Relaxed structures from a DFT study of a free-standing (010) film of 6 cation layers cut from polar orthorhombic (Pca21) HfO2; polar axis c, with 1 NH3 taken up on each face per 26 Å² cell

They can include metastable forms, forms that only their symmetry keeps from distorting, and reference structures, such as a clean host or a free molecule. Many lattices were held, and may come from another functional. Learned potentials proposed many of the starting structures, and made any amorphous part.

A film (6 H, 12 Hf, 2 N and 24 O atoms), relaxed in r2SCAN+rVV10:
44
Lattice="5.0381 0 0 0 5.2247 0 0 0 31.7" pbc="T T F"
H 1.433 4.596 7.025
H 4.882 4.707 7.402
N 0.742 4.351 7.726
H 0.683 3.321 7.86
O 2.843 0.933 8.67
O 0.299 1.845 8.711
Hf 1.214 0.322 9.634
Hf 3.73 2.3 9.817
O 2.468 3.918 10.522
O 4.984 3.912 10.591
O 4.926 1.294 11.148
O 2.398 1.279 11.159
Hf 1.187 2.833 11.993
Hf 3.703 4.998 11.995
O 3.054 3.269 12.946
O 0.533 4.552 12.972
O 3.091 0.654 13.743
O 0.565 1.951 13.731
Hf 1.218 0.186 14.691
Hf 3.738 2.42 14.691
O 4.99 3.854 15.637
O 2.473 3.976 15.627
O 4.99 1.242 16.062
O 2.473 1.364 16.072
Hf 1.218 2.798 17.008
Hf 3.737 5.033 17.009
O 3.09 3.267 17.956
O 0.565 4.563 17.968
O 0.532 1.94 18.727
O 3.052 0.657 18.753
Hf 1.185 0.221 19.706
Hf 3.702 2.386 19.704
O 2.396 3.892 20.539
O 4.924 3.907 20.551
O 4.982 1.3 21.107
O 2.466 1.306 21.177
Hf 3.728 4.913 21.882
Hf 1.212 2.936 22.065
O 2.841 3.546 23.028
O 0.297 4.459 22.987
H 0.68 0.71 23.839
N 0.738 1.74 23.973
H 4.878 2.097 24.296
H 1.428 1.986 24.675
